Relaxed structures from a DFT study of the etch step (*N)3Si(NH2) + HF(g) → (*N)3SiF + NH3(g) (HF replacing NH2, with a neighbouring group of the surface as the proton's relay) on amorphous Si3N4 with 4.3 NH2 and 4.3 NH per nm²

They can include metastable forms, forms that only their symmetry keeps from distorting, and reference structures, such as a clean host or a free molecule. Many lattices were held, and may come from another functional. Learned potentials proposed many of the starting structures, and made any amorphous part.

A slab (1 F, 26 H, 45 N and 31 Si atoms), relaxed in r2SCAN+rVV10 with the first 39 atoms held:
103
Lattice="10.7284 0 0 0.5929 10.8538 0 0 0 25" pbc="T T F"
H 2.188 4.547 6
H 5.754 2.33 6.18
H 10.494 4.261 6.169
H 3.997 7.335 6.398
H 6.981 8.052 6.418
H 3.483 2.948 6.589
H 6.258 10.457 6.727
H 5.228 4.859 6.786
Si 1.007 4.577 6.898
H 1.956 8.568 7.009
H 10.335 1.802 7.179
N 3.734 6.919 7.282
Si 5.192 1.868 7.478
N 3.711 2.662 7.536
N 8.811 6.255 7.483
H 2.967 10.382 7.474
N 5.474 0.144 7.553
H 8.732 0.884 7.606
H 11.187 8.916 7.608
N 0.959 6.191 7.706
Si 7.428 7.49 7.714
N 8.138 0.096 7.828
Si 4.791 5.75 7.882
Si 2.231 7.385 7.867
N 10.335 8.554 8.019
N 1.193 3.546 8.275
Si 10.277 6.88 8.401
N 3.258 10.443 8.433
Si 10.619 2.415 8.501
N 6.178 6.616 8.522
Si 6.697 0.455 8.707
N 6.376 2.136 8.839
Si 2.889 3.427 8.774
Si 9.291 9.658 8.783
Si 8.696 4.95 8.914
N 7.897 8.588 8.904
N 9.094 3.269 8.985
N 3.942 4.813 9.137
N 2.371 7.853 9.543
Si 2.263 0.796 9.616
N 0.539 1.131 9.552
Si 3.484 9.261 9.631
Si 7.498 3.029 9.839
N 9.795 5.968 9.783
N 7.274 4.74 9.893
N 3.07 2.265 10.006
N 4.979 8.628 9.999
Si 6.638 8.918 10.039
Si 6.425 6.201 10.217
N 7.099 10.532 10.346
N 9.641 10.515 10.315
Si 3.92 5.095 10.825
N 3.425 10.562 10.812
Si 10.531 0.247 10.881
Si 1.962 7.062 11.095
N 7.038 7.593 11.101
N 5.013 6.285 11.247
N 2.294 5.339 11.27
Si 10.032 5.745 11.439
N 7.796 2.456 11.459
Si 8.422 10.339 11.512
Si 3.65 2.455 11.632
N 4.633 3.794 11.605
Si 4.696 7.945 11.614
N 0.969 9.658 11.585
N 11.108 7.053 11.743
N 10.521 4.111 11.787
N 3.032 7.989 12.133
N 4.732 1.273 12.26
N 10.493 1.342 12.25
Si 9.448 2.769 12.273
Si 4.371 10.706 12.271
Si 1.434 4.267 12.395
Si 10.633 8.565 12.421
N 8.959 8.866 12.39
Si 6.455 1.779 12.548
H 5.107 4.012 12.48
N 8.725 6.022 12.507
Si 7.918 7.507 12.547
N 2.217 2.711 12.6
N 5.249 9.276 12.596
Si 2.136 9.346 12.834
N 7.384 0.389 12.901
Si 1.273 1.388 13.191
H 8.596 5.337 13.244
N 2.912 10.825 13.318
H 5.76 9.114 13.459
H 7.848 10.669 13.723
N 6.232 2.908 13.816
N 9.103 3.191 13.924
N 0.895 8.668 13.875
N 1.337 4.915 13.988
N 7.025 7.628 14.033
H 1.173 5.913 14.089
H 7.055 3.372 14.184
H 6.368 6.879 14.225
H 9.911 3.662 14.332
H 8.879 2.4 14.519
H 5.522 2.72 14.509
H 2.048 4.614 14.641
F 0.812 1.71 14.688
H 0.624 9.17 14.709
H 7.611 7.75 14.851

A slab (1 F, 26 H, 45 N and 31 Si atoms), relaxed in r2SCAN+rVV10 with the first 39 atoms held:
103
Lattice="10.7284 0 0 0.5929 10.8538 0 0 0 25" pbc="T T F"
H 2.188 4.547 6
H 5.754 2.33 6.18
H 10.494 4.26 6.169
H 3.997 7.335 6.398
H 6.981 8.052 6.418
H 3.483 2.948 6.589
H 6.258 10.457 6.727
H 5.228 4.858 6.786
Si 1.007 4.578 6.898
H 1.956 8.568 7.009
H 10.335 1.802 7.178
N 3.734 6.919 7.282
Si 5.192 1.868 7.478
N 3.711 2.662 7.536
N 8.811 6.255 7.483
H 2.967 10.382 7.474
N 5.474 0.144 7.553
H 8.732 0.884 7.606
H 11.187 8.916 7.608
N 0.959 6.191 7.706
Si 7.428 7.49 7.714
N 8.138 0.096 7.828
Si 4.791 5.75 7.882
Si 2.231 7.385 7.867
N 10.335 8.554 8.019
N 1.193 3.546 8.276
Si 10.277 6.88 8.401
N 3.258 10.443 8.433
Si 10.619 2.415 8.501
N 6.178 6.616 8.522
Si 6.696 0.455 8.708
N 6.376 2.136 8.84
Si 2.89 3.427 8.774
Si 9.291 9.658 8.783
Si 8.696 4.95 8.914
N 7.897 8.588 8.904
N 9.094 3.269 8.985
N 3.942 4.813 9.137
N 2.371 7.853 9.543
Si 2.263 0.795 9.616
N 0.54 1.132 9.554
Si 3.486 9.261 9.629
Si 7.498 3.029 9.839
N 9.795 5.97 9.783
N 7.273 4.74 9.891
N 3.074 2.263 10.002
N 4.98 8.627 9.998
Si 6.638 8.917 10.039
Si 6.423 6.199 10.215
N 7.101 10.531 10.345
N 9.643 10.517 10.314
Si 3.921 5.095 10.825
N 3.428 10.56 10.809
Si 10.528 0.257 10.888
Si 1.963 7.064 11.103
N 7.034 7.59 11.099
N 5.011 6.285 11.247
N 2.296 5.34 11.273
Si 10.03 5.742 11.439
N 7.798 2.46 11.46
Si 8.424 10.333 11.51
Si 3.658 2.453 11.626
N 4.637 3.795 11.601
Si 4.7 7.946 11.614
N 0.964 9.67 11.601
N 10.52 4.11 11.786
N 11.109 7.044 11.762
N 3.034 7.991 12.144
N 4.743 1.273 12.249
N 10.497 1.35 12.253
Si 9.448 2.767 12.276
Si 4.38 10.709 12.264
Si 1.435 4.254 12.381
Si 10.636 8.569 12.42
N 8.959 8.857 12.371
Si 6.461 1.775 12.546
H 5.112 4.011 12.476
N 8.72 6.015 12.505
Si 7.918 7.505 12.542
N 2.224 2.707 12.589
N 5.257 9.279 12.59
Si 2.138 9.363 12.837
N 7.39 0.385 12.896
Si 1.281 1.388 13.196
H 8.583 5.325 13.235
N 2.932 10.835 13.312
H 5.764 9.117 13.455
H 7.895 10.684 13.736
N 6.233 2.9 13.818
N 9.1 3.188 13.927
N 0.856 8.81 13.868
N 1.338 4.882 13.989
N 7.037 7.63 14.034
H 1.167 5.876 14.077
H 7.053 3.363 14.195
H 9.917 3.643 14.337
H 6.424 6.856 14.267
H 8.876 2.391 14.515
H 5.519 2.707 14.506
H 2.072 4.597 14.625
F 0.833 1.737 14.688
H 0.944 8.181 14.653
H 7.619 7.83 14.838

A slab (1 F, 26 H, 45 N and 31 Si atoms), relaxed in r2SCAN+rVV10 with the first 39 atoms held:
103
Lattice="10.7284 0 0 0.5929 10.8538 0 0 0 25" pbc="T T F"
H 2.188 4.547 6
H 5.754 2.33 6.18
H 10.494 4.261 6.169
H 3.997 7.335 6.398
H 6.981 8.052 6.418
H 3.483 2.948 6.589
H 6.258 10.457 6.727
H 5.228 4.859 6.786
Si 1.007 4.577 6.898
H 1.956 8.568 7.009
H 10.335 1.802 7.179
N 3.734 6.919 7.282
Si 5.192 1.868 7.478
N 3.711 2.662 7.536
N 8.811 6.255 7.483
H 2.967 10.382 7.474
N 5.474 0.144 7.553
H 8.732 0.884 7.606
H 11.187 8.916 7.608
N 0.959 6.191 7.706
Si 7.428 7.49 7.714
N 8.138 0.096 7.828
Si 4.791 5.75 7.882
Si 2.231 7.385 7.867
N 10.335 8.554 8.019
N 1.193 3.546 8.275
Si 10.277 6.88 8.401
N 3.258 10.443 8.433
Si 10.619 2.415 8.501
N 6.178 6.616 8.522
Si 6.697 0.455 8.707
N 6.376 2.136 8.839
Si 2.889 3.427 8.774
Si 9.291 9.658 8.783
Si 8.696 4.95 8.914
N 7.897 8.588 8.904
N 9.094 3.269 8.985
N 3.942 4.813 9.137
N 2.371 7.853 9.543
Si 2.257 0.796 9.612
N 0.536 1.137 9.559
Si 3.474 9.262 9.639
Si 7.495 3.032 9.846
N 9.789 5.979 9.786
N 7.277 4.75 9.903
N 3.072 2.264 10
N 4.975 8.642 9.989
Si 6.623 8.93 10.008
Si 6.404 6.203 10.218
N 7.101 10.533 10.341
N 9.648 10.517 10.301
Si 3.921 5.08 10.825
N 3.399 10.566 10.813
Si 10.528 0.253 10.889
Si 2.002 7.07 11.114
N 6.937 7.641 11.147
N 4.994 6.277 11.226
N 2.305 5.336 11.285
Si 10.045 5.751 11.44
N 7.787 2.458 11.468
Si 8.433 10.291 11.486
Si 3.65 2.444 11.624
N 4.641 3.779 11.607
Si 4.782 7.95 11.63
N 0.96 9.666 11.605
N 10.517 4.11 11.77
N 0.412 7.034 11.761
N 3.078 8.019 12.143
N 4.724 1.251 12.239
N 10.471 1.345 12.26
Si 9.441 2.777 12.269
N 8.967 8.813 12.305
Si 4.33 10.705 12.28
Si 1.431 4.251 12.379
Si 10.64 8.548 12.408
Si 6.44 1.74 12.537
H 5.095 4.012 12.488
N 8.754 6.038 12.525
N 2.211 2.698 12.584
Si 7.893 7.489 12.564
N 5.222 9.289 12.694
Si 2.13 9.352 12.847
H 6.186 9.579 12.843
N 7.271 0.27 12.86
H 8.461 5.263 13.112
Si 1.26 1.388 13.201
N 2.898 10.836 13.323
N 6.252 2.819 13.84
H 8.204 10.851 13.771
N 9.096 3.229 13.912
N 0.843 8.792 13.867
N 1.316 4.867 13.99
N 6.977 7.42 14
H 1.123 5.857 14.08
H 7.041 3.362 14.169
H 6.225 8.048 14.239
H 9.909 3.706 14.304
H 8.869 2.463 14.537
H 5.533 2.661 14.53
H 2.058 4.6 14.623
H 0.926 8.16 14.649
F 0.805 1.744 14.688
H 7.391 6.99 14.813
